Relaxed surfaces of BaThAlGa3N6 (P1)

Miller indices refer to the conventional cell with roughly a = 6.0 Å, b = 6.0 Å, c = 5.5 Å, alpha = 90.1°, beta = 90.0°, gamma = 59.6°. A slab's termination, or an adsorbate's site, needn't be the most stable one. Unless it was free, the lattice is the bulk crystal's, which may come from another functional.

A (100) slab (2 Al, 2 Ba, 6 Ga, 12 N and 2 Th atoms), relaxed in PBEsol with the first 9 atoms held:
24
Lattice="5.4459 0 0 -0.0281 5.94 0 0 0 24.9245" pbc="T T F"
Ga 2.744 1.162 11.558
N 4.544 1.816 11.562
N 2.617 5.11 11.786
Ba 5.363 5.17 11.868
N 1.88 2.181 13.056
Ga 5.36 2.153 13.261
Ga 2.707 3.937 13.417
N 4.508 3.672 14.006
N 4.962 0.735 14.518
N 1.924 5.061 8.077
Ga 0.107 5.141 8.377
Ga 2.757 0.702 8.541
N 4.58 0.733 8.702
N 5 3.72 9.43
N 1.813 1.687 9.882
Al 5.377 1.955 9.875
Th 2.75 3.833 9.851
Th 2.702 0.904 14.94
N 1.737 4.675 15.008
Al 5.3 4.916 15.145
Ga 2.924 3.894 16.386
N 4.306 5.09 16.732
N 2.573 2.124 16.799
Ba 5.186 1.512 17.395

A (110) slab (3 Al, 3 Ba, 9 Ga, 18 N and 3 Th atoms), relaxed in PBEsol with the first 12 atoms held:
36
Lattice="5.4459 0 0 -0.0827 5.9704 0 0 0 29.3685" pbc="T T F"
N 2.673 4.144 13.042
Ba -0.027 4.245 13.03
N 5.073 1.322 13.066
Th 2.823 1.796 13.055
Al 0.017 0.943 14.857
Ga 2.763 4.961 14.876
N 1.922 0.779 15.01
N 4.564 5.337 15.402
N 4.6 2.29 15.773
N 1.936 3.765 16.211
Ga 2.8 1.957 16.336
Ga -0.03 3.927 16.338
Ba 0.07 1.62 7.602
N 5.146 4.403 7.849
N 2.776 1.079 8.024
Th 2.986 4.878 8.154
Al 0.071 3.98 9.675
Ga 2.864 1.948 9.751
N 1.939 3.756 9.958
N 4.72 2.35 10.128
N 4.535 5.278 10.585
N 2.01 0.78 11.133
Ga 0.037 0.956 11.155
Ga 2.77 4.953 11.266
Ba 0.063 1.232 18.043
N 2.762 1.109 18.123
Th 2.764 4.756 18.173
N 5.023 4.264 18.283
Ga 2.843 1.888 20.066
N 1.932 3.626 20.142
Al 0.012 3.747 20.113
N 4.696 2.09 20.438
N 1.922 0.563 21.081
Ga 0.084 0.653 21.215
Ga 2.776 4.95 21.246
N 4.606 4.975 21.229

A (010) slab (2 Al, 2 Ba, 6 Ga, 12 N and 2 Th atoms), relaxed in PBEsol with the first 9 atoms held:
24
Lattice="5.4459 0 0 0.0547 5.9311 0 0 0 24.9555" pbc="T T F"
N 4.645 1.205 11.646
Ga 2.844 1.848 11.584
N 2.754 3.845 11.798
Ba 0.054 3.804 11.891
N 1.921 0.835 13.064
Al 0.016 0.885 13.283
Ga 2.853 5.028 13.417
N 4.653 5.348 13.989
N 5.072 2.244 14.509
N 2.009 3.874 8.084
Al 0.242 3.81 8.391
Ga 2.858 2.312 8.523
N 4.681 2.331 8.658
N 5.13 5.187 9.403
Th 2.887 5.092 9.843
Ga 0.02 1.071 9.894
N 1.965 1.319 9.887
Th 2.814 2.093 14.942
N 1.942 4.275 15.022
Ga 5.448 4.063 15.178
Ga 3.067 5.063 16.438
N 2.652 0.904 16.822
N 4.456 3.885 16.834
Ba 5.302 1.511 17.413

A (1-10) slab (4 Al, 4 Ba, 12 Ga, 24 N and 4 Th atoms), relaxed in PBEsol with the first 24 atoms held:
48
Lattice="5.4459 0 0 0.0266 10.2605 0 0 0 26.3285" pbc="T T F"
N 1.921 3.171 10.885
N 1.989 7.101 10.888
Al 0.016 3.325 11.048
Ga 0.023 6.973 11.05
N 2.7 0.01 11.261
Ba 0 0.022 11.362
N 5.072 5.116 11.424
Th 2.821 5.128 11.898
Ga 2.799 1.847 12.065
Ga 2.816 8.437 12.081
N 4.598 2.411 12.398
N 4.617 7.912 12.458
N 1.935 1.976 13.873
N 1.893 8.306 13.87
Ga 5.414 1.848 14.035
Al 5.434 8.46 14.034
N 2.671 5.145 14.246
Ba 5.417 5.157 14.347
N 5.044 10.252 14.409
Th 2.767 0.002 14.884
Ga 2.771 6.983 15.05
Ga 2.762 3.312 15.066
N 4.563 2.787 15.443
N 4.57 7.546 15.383
N 2.08 1.941 8.016
N 2.036 8.304 8.019
Ba 5.44 5.128 8.123
Ga 0.301 1.737 8.363
Al 0.308 8.54 8.366
N 5.191 10.241 8.431
N 2.636 5.127 8.665
Th 2.921 10.237 8.797
Ga 2.824 3.332 9.116
Ga 2.827 6.926 9.095
N 4.684 7.468 9.321
N 4.688 2.831 9.397
N 1.839 3.262 16.907
Al 5.403 3.378 17.019
N 2.018 7.002 16.953
Ga 0.05 7.052 17.042
N 4.961 5.192 17.166
N 2.618 0.039 17.293
Ga 3.02 1.882 17.552
Ga 3.142 8.427 17.585
Th 3.062 5.013 18.038
Ba 0.098 0.104 18.35
N 4.32 2.821 18.465
N 4.682 8.014 18.507
